Relaxed structures from a DFT study of the reaction W(CO)6 → W(CO)5* + CO* (dissociative adsorption) on bare Ru(0001)

They can include metastable forms and reference structures, such as a clean host or a free molecule. Learned potentials proposed many of the starting structures, and made any amorphous part.

A slab (C6O6Ru64W), relaxed in r2SCAN+rVV10 with the first 32 atoms held:
77
Lattice="10.788 0 0 -5.394 9.3427 0 0 0 25" pbc="T T F"
Ru 0 1.557 6
Ru 2.697 1.557 6
Ru 5.394 1.557 6
Ru 8.091 1.557 6
Ru -1.348 3.893 6
Ru 1.349 3.893 6
Ru 4.046 3.893 6
Ru 6.743 3.893 6
Ru -2.697 6.229 6
Ru 0 6.229 6
Ru 2.697 6.229 6
Ru 5.394 6.229 6
Ru -4.045 8.564 6
Ru -1.348 8.564 6
Ru 1.349 8.564 6
Ru 4.046 8.564 6
Ru 1.349 0.779 8.126
Ru 4.045 0.779 8.126
Ru 6.743 0.779 8.126
Ru 9.44 0.779 8.126
Ru 0 3.114 8.126
Ru 2.697 3.114 8.126
Ru 5.394 3.114 8.126
Ru 8.091 3.114 8.126
Ru -1.348 5.45 8.126
Ru 1.349 5.45 8.126
Ru 4.046 5.45 8.126
Ru 6.743 5.45 8.126
Ru -2.697 7.786 8.126
Ru 0 7.786 8.126
Ru 2.697 7.786 8.126
Ru 5.394 7.786 8.126
Ru -0.002 1.554 10.234
Ru 1.328 3.881 10.242
Ru 4.035 3.899 10.244
Ru -2.704 6.235 10.241
Ru -0.011 6.235 10.232
Ru 2.702 6.232 10.245
Ru 5.398 6.236 10.233
Ru -1.362 8.57 10.24
Ru 2.685 1.576 10.256
Ru 5.397 1.552 10.251
Ru 8.093 1.554 10.251
Ru -1.339 3.892 10.258
Ru 6.739 3.894 10.254
Ru -4.042 8.563 10.254
Ru 1.365 8.561 10.259
Ru 4.029 8.562 10.252
Ru 1.373 0.781 12.288
Ru 4.017 0.774 12.277
Ru 6.777 0.793 12.291
Ru 9.426 0.817 12.294
Ru 5.442 3.071 12.313
Ru 8.115 3.115 12.294
Ru -1.404 5.448 12.281
Ru 6.794 5.447 12.273
Ru -2.7 7.795 12.278
Ru -0.047 7.824 12.29
Ru 5.41 7.803 12.32
Ru -0.038 3.082 12.416
Ru 2.677 3.081 12.44
Ru 1.321 5.48 12.405
Ru 4.093 5.477 12.369
Ru 2.697 7.758 12.466
C 4.047 3.911 13.738
C 1.107 3.965 13.793
C 1.133 6.949 13.968
C 4.283 7.023 14.31
O 4.966 3.38 14.408
O 0.155 7.579 14.403
O 5.286 7.682 14.495
W 2.753 5.82 14.693
O 1.27 4.12 15.018
C 2.328 7.16 16.113
C 3.694 4.919 16.295
O 2.124 7.983 16.88
O 4.175 4.461 17.216

A slab (C6O6Ru64W), relaxed in r2SCAN+rVV10 with the first 32 atoms held:
77
Lattice="10.788 0 0 -5.394 9.3427 0 0 0 25" pbc="T T F"
Ru 0 1.557 6
Ru 2.697 1.557 6
Ru 5.394 1.557 6
Ru 8.091 1.557 6
Ru -1.348 3.893 6
Ru 1.349 3.893 6
Ru 4.046 3.893 6
Ru 6.743 3.893 6
Ru -2.697 6.229 6
Ru 0 6.229 6
Ru 2.697 6.229 6
Ru 5.394 6.229 6
Ru -4.045 8.564 6
Ru -1.348 8.564 6
Ru 1.349 8.564 6
Ru 4.046 8.564 6
Ru 1.349 0.779 8.126
Ru 4.045 0.779 8.126
Ru 6.743 0.779 8.126
Ru 9.44 0.779 8.126
Ru 0 3.114 8.126
Ru 2.697 3.114 8.126
Ru 5.394 3.114 8.126
Ru 8.091 3.114 8.126
Ru -1.348 5.45 8.126
Ru 1.349 5.45 8.126
Ru 4.046 5.45 8.126
Ru 6.743 5.45 8.126
Ru -2.697 7.786 8.126
Ru 0 7.786 8.126
Ru 2.697 7.786 8.126
Ru 5.394 7.786 8.126
Ru -1.351 3.898 10.237
Ru 1.34 3.875 10.222
Ru -0.01 6.238 10.228
Ru 2.704 6.237 10.234
Ru -1.354 8.568 10.248
Ru 1.347 8.562 10.237
Ru 0.003 1.558 10.261
Ru 2.703 1.559 10.26
Ru 5.392 1.561 10.258
Ru 8.086 1.56 10.264
Ru 4.043 3.89 10.253
Ru 6.745 3.898 10.256
Ru -2.684 6.222 10.257
Ru 5.4 6.234 10.256
Ru -4.061 8.577 10.251
Ru 4.03 8.556 10.27
Ru 1.341 0.778 12.291
Ru 4.039 0.81 12.29
Ru 6.748 0.841 12.326
Ru 9.472 0.806 12.295
Ru -0.039 3.096 12.287
Ru 2.702 3.087 12.331
Ru 5.397 3.132 12.293
Ru 8.092 3.139 12.296
Ru 1.397 5.414 12.318
Ru 6.723 5.43 12.298
Ru 4.098 5.475 12.287
Ru -2.737 7.817 12.317
Ru 5.36 7.794 12.296
Ru -1.316 5.449 12.433
Ru -0.024 7.801 12.4
Ru 2.735 7.76 12.416
C 1.39 8.5 13.777
C -1.511 6.763 13.939
C 1.665 4.651 14.134
O 6.831 0.239 14.41
O -2.486 7.342 14.44
O 2.255 3.657 14.506
W 0.605 6.426 14.705
C -0.269 5.062 15.882
C 2.247 6.592 15.863
C -0.133 7.79 16.035
O -0.773 4.273 16.54
O 3.171 6.689 16.529
O -0.548 8.53 16.793

A slab (C6O6Ru64W), relaxed in r2SCAN+rVV10 with the first 32 atoms held:
77
Lattice="10.788 0 0 -5.394 9.3427 0 0 0 25" pbc="T T F"
Ru 0 1.557 6
Ru 2.697 1.557 6
Ru 5.394 1.557 6
Ru 8.091 1.557 6
Ru -1.348 3.893 6
Ru 1.348 3.893 6
Ru 4.045 3.893 6
Ru 6.743 3.893 6
Ru -2.697 6.228 6
Ru 0 6.228 6
Ru 2.697 6.228 6
Ru 5.394 6.228 6
Ru -4.045 8.564 6
Ru -1.348 8.564 6
Ru 1.348 8.564 6
Ru 4.045 8.564 6
Ru 1.348 0.779 8.126
Ru 4.045 0.779 8.126
Ru 6.743 0.779 8.126
Ru 9.44 0.779 8.126
Ru 0 3.114 8.126
Ru 2.697 3.114 8.126
Ru 5.394 3.114 8.126
Ru 8.091 3.114 8.126
Ru -1.348 5.45 8.126
Ru 1.348 5.45 8.126
Ru 4.045 5.45 8.126
Ru 6.743 5.45 8.126
Ru -2.697 7.786 8.126
Ru 0 7.786 8.126
Ru 2.697 7.786 8.126
Ru 5.394 7.786 8.126
Ru -0.002 1.56 10.256
Ru 2.694 1.559 10.256
Ru 5.392 1.559 10.252
Ru 8.09 1.559 10.256
Ru -1.349 3.893 10.256
Ru 1.345 3.893 10.255
Ru 4.043 3.894 10.253
Ru 6.741 3.894 10.254
Ru -2.699 6.23 10.253
Ru -0.002 6.23 10.256
Ru 2.694 6.23 10.254
Ru 5.392 6.23 10.255
Ru -4.047 8.566 10.255
Ru -1.351 8.565 10.252
Ru 1.346 8.566 10.252
Ru 4.043 8.566 10.253
Ru 1.344 0.782 12.319
Ru 4.053 0.784 12.302
Ru 6.737 0.771 12.302
Ru 9.431 0.774 12.298
Ru -0.004 3.117 12.303
Ru 2.702 3.116 12.298
Ru 5.378 3.116 12.302
Ru 8.09 3.117 12.317
Ru -1.355 5.459 12.299
Ru 1.344 5.45 12.317
Ru 4.05 5.45 12.301
Ru 6.737 5.46 12.301
Ru -2.693 7.776 12.302
Ru -0.011 7.795 12.302
Ru 2.7 7.799 12.302
Ru 5.385 7.781 12.301
O 1.345 0.767 15.162
O 8.073 3.101 15.2
O 1.356 5.471 15.197
C 0.853 1.632 15.732
C -1.713 3.108 15.756
C 0.857 4.603 15.753
W 0.007 3.109 16.863
C 1.685 3.099 18.044
C -0.811 1.65 18.051
C -0.825 4.543 18.075
O 9.531 0.837 18.717
O 2.615 3.087 18.706
O -1.285 5.334 18.757

A slab (C6O6Ru64W), relaxed in r2SCAN+rVV10 with the first 32 atoms held:
77
Lattice="10.788 0 0 -5.394 9.3427 0 0 0 25" pbc="T T F"
Ru 0 1.557 6
Ru 2.697 1.557 6
Ru 5.394 1.557 6
Ru 8.091 1.557 6
Ru -1.348 3.893 6
Ru 1.349 3.893 6
Ru 4.046 3.893 6
Ru 6.743 3.893 6
Ru -2.697 6.229 6
Ru 0 6.229 6
Ru 2.697 6.229 6
Ru 5.394 6.229 6
Ru -4.045 8.564 6
Ru -1.348 8.564 6
Ru 1.349 8.564 6
Ru 4.046 8.564 6
Ru 1.349 0.779 8.126
Ru 4.045 0.779 8.126
Ru 6.743 0.779 8.126
Ru 9.44 0.779 8.126
Ru 0 3.114 8.126
Ru 2.697 3.114 8.126
Ru 5.394 3.114 8.126
Ru 8.091 3.114 8.126
Ru -1.348 5.45 8.126
Ru 1.349 5.45 8.126
Ru 4.046 5.45 8.126
Ru 6.743 5.45 8.126
Ru -2.697 7.786 8.126
Ru 0 7.786 8.126
Ru 2.697 7.786 8.126
Ru 5.394 7.786 8.126
Ru 2.688 1.556 10.245
Ru 5.387 1.562 10.25
Ru 8.087 1.559 10.246
Ru -1.341 3.874 10.22
Ru 4.035 3.899 10.245
Ru 6.735 3.897 10.25
Ru -2.705 6.243 10.24
Ru -0.012 6.235 10.216
Ru 5.39 6.237 10.244
Ru -1.365 8.564 10.24
Ru 1.369 8.567 10.22
Ru 0.002 1.549 10.255
Ru 1.342 3.911 10.271
Ru 2.679 6.225 10.272
Ru -4.025 8.552 10.276
Ru 4.053 8.566 10.255
Ru 1.31 0.785 12.301
Ru 4.031 0.839 12.32
Ru 6.769 0.793 12.27
Ru 9.429 0.784 12.296
Ru -0.014 3.084 12.295
Ru 2.678 3.136 12.338
Ru 5.409 3.105 12.277
Ru 8.091 3.084 12.27
Ru -1.389 5.386 12.302
Ru 6.682 5.433 12.32
Ru 4.016 5.455 12.339
Ru 2.716 7.813 12.295
Ru 5.369 7.816 12.301
Ru 0.035 7.852 12.302
Ru 1.293 5.482 12.48
Ru -2.677 7.774 12.548
C 2.57 4.752 13.857
C -2.746 6.052 13.955
C -1.219 8.695 13.956
O 4.113 0.497 14.431
O 7.019 5.533 14.431
W -0.764 6.669 14.513
O 2.796 4.618 15.008
C -0.393 4.829 15.342
C 1.013 7.269 15.345
O -0.219 3.807 15.822
O 1.985 7.63 15.826
C -1.736 7.23 16.194
O -2.314 7.563 17.119

A slab (C6O6Ru64W), relaxed in r2SCAN+rVV10 with the first 32 atoms held:
77
Lattice="10.788 0 0 -5.394 9.3427 0 0 0 25" pbc="T T F"
Ru 0 1.557 6
Ru 2.697 1.557 6
Ru 5.394 1.557 6
Ru 8.091 1.557 6
Ru -1.348 3.893 6
Ru 1.349 3.893 6
Ru 4.046 3.893 6
Ru 6.743 3.893 6
Ru -2.697 6.229 6
Ru 0 6.229 6
Ru 2.697 6.229 6
Ru 5.394 6.229 6
Ru -4.045 8.564 6
Ru -1.348 8.564 6
Ru 1.349 8.564 6
Ru 4.046 8.564 6
Ru 1.349 0.779 8.126
Ru 4.045 0.779 8.126
Ru 6.743 0.779 8.126
Ru 9.44 0.779 8.126
Ru 0 3.114 8.126
Ru 2.697 3.114 8.126
Ru 5.394 3.114 8.126
Ru 8.091 3.114 8.126
Ru -1.348 5.45 8.126
Ru 1.349 5.45 8.126
Ru 4.046 5.45 8.126
Ru 6.743 5.45 8.126
Ru -2.697 7.786 8.126
Ru 0 7.786 8.126
Ru 2.697 7.786 8.126
Ru 5.394 7.786 8.126
Ru 2.691 1.547 10.229
Ru 4.05 3.883 10.226
Ru 6.74 3.894 10.24
Ru 2.678 6.237 10.236
Ru 5.408 6.234 10.216
Ru 0 1.552 10.252
Ru 5.394 1.571 10.255
Ru 8.082 1.561 10.258
Ru -1.337 3.893 10.259
Ru 1.337 3.9 10.257
Ru -2.698 6.23 10.256
Ru 0 6.229 10.263
Ru -1.353 8.548 10.257
Ru -4.054 8.572 10.257
Ru 1.343 8.565 10.259
Ru 4.051 8.571 10.254
Ru 4.041 0.735 12.322
Ru 1.329 0.787 12.287
Ru 6.766 0.77 12.296
Ru 9.427 0.793 12.298
Ru -0.022 3.078 12.301
Ru 2.658 3.13 12.307
Ru 8.096 3.108 12.3
Ru 6.772 5.425 12.289
Ru 4.012 5.498 12.299
Ru -2.713 7.793 12.284
Ru 2.682 7.836 12.282
Ru 5.412 7.801 12.328
Ru 5.371 3.133 12.434
Ru -1.403 5.424 12.359
Ru 0.004 7.808 12.355
Ru 1.395 5.417 12.45
C -0.003 6.176 13.753
C 4.328 2.327 14.001
C 4.74 6.039 14.127
O 4.301 1.174 14.441
O 5.293 7.075 14.451
W 3.603 4.298 14.597
O -0.171 6.272 14.926
C 2.084 3.134 15.295
O 1.224 2.515 15.73
C 2.747 5.648 15.858
C 4.923 3.919 16.064
O 2.312 6.402 16.595
O 5.706 3.701 16.868

A slab (C6O6Ru64W), relaxed in r2SCAN+rVV10 with the first 32 atoms held:
77
Lattice="10.788 0 0 -5.394 9.3427 0 0 0 25" pbc="T T F"
Ru 0 1.557 6
Ru 2.697 1.557 6
Ru 5.394 1.557 6
Ru 8.091 1.557 6
Ru -1.348 3.893 6
Ru 1.349 3.893 6
Ru 4.046 3.893 6
Ru 6.743 3.893 6
Ru -2.697 6.229 6
Ru 0 6.229 6
Ru 2.697 6.229 6
Ru 5.394 6.229 6
Ru -4.045 8.564 6
Ru -1.348 8.564 6
Ru 1.349 8.564 6
Ru 4.046 8.564 6
Ru 1.349 0.779 8.126
Ru 4.045 0.779 8.126
Ru 6.743 0.779 8.126
Ru 9.44 0.779 8.126
Ru 0 3.114 8.126
Ru 2.697 3.114 8.126
Ru 5.394 3.114 8.126
Ru 8.091 3.114 8.126
Ru -1.348 5.45 8.126
Ru 1.349 5.45 8.126
Ru 4.046 5.45 8.126
Ru 6.743 5.45 8.126
Ru -2.697 7.786 8.126
Ru 0 7.786 8.126
Ru 2.697 7.786 8.126
Ru 5.394 7.786 8.126
Ru 2.688 1.556 10.244
Ru 5.386 1.562 10.25
Ru 8.087 1.56 10.246
Ru -1.34 3.874 10.22
Ru 4.035 3.899 10.245
Ru 6.735 3.897 10.25
Ru -2.705 6.243 10.24
Ru -0.012 6.235 10.216
Ru 5.39 6.237 10.246
Ru -1.365 8.563 10.24
Ru 1.369 8.567 10.22
Ru 0.003 1.549 10.255
Ru 1.343 3.91 10.271
Ru 2.679 6.225 10.271
Ru -4.025 8.552 10.276
Ru 4.053 8.566 10.255
Ru 1.31 0.785 12.301
Ru 4.03 0.839 12.32
Ru 6.769 0.794 12.27
Ru 9.429 0.785 12.296
Ru -0.014 3.084 12.295
Ru 2.679 3.138 12.34
Ru 5.409 3.106 12.277
Ru 8.092 3.084 12.27
Ru -1.388 5.387 12.303
Ru 6.682 5.432 12.32
Ru 4.017 5.455 12.338
Ru 2.716 7.813 12.295
Ru 5.369 7.816 12.301
Ru 0.035 7.852 12.302
Ru 1.292 5.482 12.48
Ru -2.677 7.774 12.548
C 2.556 4.741 13.858
C -2.748 6.056 13.953
C -1.216 8.696 13.957
O 4.114 0.498 14.431
O 7.018 5.536 14.431
W -0.764 6.671 14.513
O 2.792 4.61 15.007
C -0.4 4.83 15.343
C 1.016 7.263 15.344
O -0.229 3.807 15.823
O 1.989 7.62 15.825
C -1.738 7.234 16.191
O -2.319 7.569 17.114

A slab (C6O6Ru64W), relaxed in r2SCAN+rVV10 with the first 32 atoms held:
77
Lattice="10.788 0 0 -5.394 9.3427 0 0 0 25" pbc="T T F"
Ru 0 1.557 6
Ru 2.697 1.557 6
Ru 5.394 1.557 6
Ru 8.091 1.557 6
Ru -1.348 3.893 6
Ru 1.348 3.893 6
Ru 4.045 3.893 6
Ru 6.743 3.893 6
Ru -2.697 6.228 6
Ru 0 6.228 6
Ru 2.697 6.228 6
Ru 5.394 6.228 6
Ru -4.045 8.564 6
Ru -1.348 8.564 6
Ru 1.348 8.564 6
Ru 4.045 8.564 6
Ru 1.348 0.779 8.126
Ru 4.045 0.779 8.126
Ru 6.743 0.779 8.126
Ru 9.44 0.779 8.126
Ru 0 3.114 8.126
Ru 2.697 3.114 8.126
Ru 5.394 3.114 8.126
Ru 8.091 3.114 8.126
Ru -1.348 5.45 8.126
Ru 1.348 5.45 8.126
Ru 4.045 5.45 8.126
Ru 6.743 5.45 8.126
Ru -2.697 7.786 8.126
Ru 0 7.786 8.126
Ru 2.697 7.786 8.126
Ru 5.394 7.786 8.126
Ru -0.008 1.546 10.224
Ru 8.087 1.562 10.244
Ru -1.356 3.89 10.242
Ru -2.716 6.235 10.22
Ru 2.694 6.216 10.247
Ru 1.34 8.572 10.242
Ru 4.042 8.56 10.244
Ru 2.696 1.562 10.254
Ru 5.405 1.564 10.268
Ru 1.358 3.896 10.251
Ru 4.055 3.895 10.267
Ru 6.761 3.883 10.264
Ru 0.014 6.239 10.252
Ru 5.38 6.24 10.253
Ru -4.044 8.565 10.251
Ru -1.349 8.562 10.254
Ru 1.379 0.77 12.277
Ru 4.048 0.777 12.3
Ru 6.712 0.794 12.304
Ru 9.454 0.755 12.316
Ru 0.059 3.086 12.32
Ru 2.726 3.105 12.3
Ru 5.381 3.087 12.305
Ru 4.027 5.434 12.295
Ru -1.329 5.535 12.287
Ru 6.692 5.481 12.328
Ru -2.694 7.802 12.278
Ru -0.011 7.823 12.293
Ru 5.417 7.796 12.282
Ru 1.294 5.394 12.355
Ru 2.685 7.768 12.42
Ru 8.112 3.16 12.491
C 7.867 4.491 14.035
C -0.792 2.193 14.105
C 2.625 7.671 14.293
O 9.841 1.032 14.449
W -0.795 4.24 14.534
O 6.887 5.083 14.478
C -1.019 6.159 15.243
C 1.069 4.331 15.367
O 2.579 7.615 15.442
O -1.184 7.194 15.699
O 2.085 4.357 15.896
C -1.559 3.533 16.266
O 8.781 3.088 17.217
